Relaxed surfaces of Na6N21Ti14 (P-3)

Miller indices refer to the conventional cell with roughly a = 8.0 Å, c = 8.1 Å. A slab's termination, or an adsorbate's site, needn't be the most stable one. Unless it was free, the lattice is the bulk crystal's, which may come from another functional.

A (0001) slab (42 N, 12 Na and 28 Ti atoms), relaxed in r2SCAN:
82
Lattice="7.9917 0 0 -3.9958 6.921 0 0 0 30.9519" pbc="T T F"
Na -0.657 2.715 7.634
Na 1.973 4.995 7.634
Na -1.316 6.133 7.634
N 0 4.614 9.078
N 3.415 0.647 9.213
N 0.562 1.647 9.225
N 5.724 2.634 9.213
N 2.849 3.64 9.213
N -2.85 5.611 9.225
N 2.288 6.584 9.225
Ti 3.996 2.307 10.033
Ti 1.699 0.36 10.131
Ti 6.831 1.291 10.131
Ti 1.154 3.285 10.112
Ti -1.728 4.279 10.112
Ti 3.458 5.27 10.131
Ti 0.574 6.278 10.112
N 5.134 0.978 11.43
N 2.276 1.985 11.43
N -0.571 2.986 11.448
N 4.577 3.957 11.43
N 1.696 4.933 11.448
N -1.124 5.923 11.448
N 0 0 11.463
Ti 3.436 0.657 12.757
Ti 0.56 1.639 12.785
Ti 5.705 2.648 12.757
Ti 2.846 3.617 12.757
Ti 0 4.614 12.772
Ti -2.856 5.616 12.785
Ti 2.296 6.586 12.785
N 1.732 0.333 13.667
N 6.837 1.334 13.667
N 3.996 2.307 13.694
N 1.143 3.292 13.713
N -1.716 4.285 13.713
N 3.418 5.254 13.667
N 0.573 6.265 13.713
Na 5.227 0.967 15.473
Na 2.219 1.911 15.473
Na -0.545 2.878 15.479
Na 4.541 4.043 15.473
Na 1.776 5.01 15.479
Na -1.231 5.954 15.479
N 3.422 0.656 17.239
N 5.712 2.636 17.239
N 2.853 3.629 17.239
N 0.578 1.667 17.284
N 0 4.614 17.258
N -2.841 5.587 17.284
N 2.264 6.588 17.284
Ti 1.7 0.335 18.167
Ti 6.852 1.305 18.167
Ti 3.996 2.307 18.179
Ti 1.149 3.304 18.195
Ti -1.709 4.273 18.195
Ti 3.436 5.282 18.167
Ti 0.56 6.264 18.195
N 0 0 19.489
N 5.12 0.998 19.504
N 2.3 1.988 19.504
N -0.581 2.964 19.522
N 4.567 3.935 19.504
N 1.72 4.936 19.522
N -1.139 5.943 19.522
Ti 3.422 0.643 20.84
Ti 0.538 1.651 20.821
Ti 5.724 2.642 20.84
Ti 2.842 3.636 20.84
Ti -2.835 5.63 20.821
Ti 2.297 6.561 20.821
Ti 0 4.614 20.919
N 1.708 0.337 21.727
N 6.846 1.31 21.727
N 1.147 3.281 21.739
N -1.728 4.287 21.739
N 3.434 5.274 21.727
N 0.581 6.274 21.739
N 3.996 2.307 21.873
Na 5.312 0.788 23.318
Na 2.022 1.926 23.318
Na 4.653 4.206 23.318

A (0001) slab (42 N, 12 Na and 28 Ti atoms), relaxed in r2SCAN with the first 34 atoms held:
82
Lattice="7.9917 0 0 -3.9958 6.921 0 0 0 29.1931" pbc="T T F"
N 0 0 11.446
N 5.13 0.993 11.441
N 2.29 1.982 11.441
N 4.567 3.946 11.441
N -0.571 2.975 11.451
N 1.705 4.939 11.451
N -1.134 5.928 11.451
Ti 3.431 0.661 12.766
Ti 0.564 1.639 12.782
Ti 5.704 2.641 12.766
Ti 2.853 3.619 12.766
Ti 0 4.614 12.788
Ti -2.859 5.614 12.782
Ti 2.295 6.59 12.782
N 1.727 0.333 13.671
N 6.84 1.33 13.671
N 3.996 2.307 13.712
N 1.141 3.291 13.715
N -1.716 4.288 13.715
N 3.42 5.259 13.671
N 0.575 6.263 13.715
Na 5.23 0.964 15.478
Na 2.216 1.909 15.478
Na -0.546 2.873 15.482
Na 4.542 4.048 15.478
Na 1.78 5.012 15.482
Na -1.234 5.957 15.482
N 3.421 0.658 17.246
N 5.712 2.633 17.246
N 2.855 3.63 17.246
N 0 4.614 17.249
N 0.576 1.662 17.29
N -2.844 5.591 17.29
N 2.269 6.588 17.29
Na 5.221 0.969 7.565
Na 2.224 1.915 7.565
Na -0.54 2.888 7.569
Na 4.542 4.037 7.565
Na 1.764 5.01 7.569
Na -1.225 5.944 7.569
N 3.424 0.657 9.159
N 0.574 1.656 9.205
N 5.711 2.637 9.159
N 2.852 3.627 9.159
N 0 4.614 9.164
N -2.849 5.596 9.205
N 2.275 6.591 9.205
Ti 1.695 0.33 10.136
Ti 6.858 1.303 10.136
Ti 3.996 2.307 10.142
Ti 3.434 5.288 10.136
Ti 1.143 3.302 10.164
Ti -1.708 4.28 10.164
Ti 0.565 6.26 10.164
Ti 1.699 0.329 18.21
Ti 6.857 1.307 18.21
Ti 3.996 2.307 18.197
Ti 1.146 3.301 18.219
Ti -1.71 4.278 18.219
Ti 3.431 5.285 18.21
Ti 0.564 6.263 18.219
N 0 0 19.471
N 5.132 0.991 19.472
N 2.288 1.981 19.472
N -0.571 2.968 19.479
N 4.568 3.949 19.472
N 1.711 4.943 19.479
N -1.14 5.931 19.479
Ti 3.423 0.657 20.877
Ti 0.572 1.649 20.89
Ti 5.711 2.636 20.877
Ti 2.854 3.628 20.877
Ti 0 4.614 20.89
Ti -2.854 5.602 20.89
Ti 2.282 6.592 20.89
N 1.714 0.33 21.68
N 6.849 1.32 21.68
N 3.996 2.307 21.675
N 1.144 3.296 21.683
N -1.714 4.282 21.683
N 3.424 5.272 21.68
N 0.569 6.264 21.683
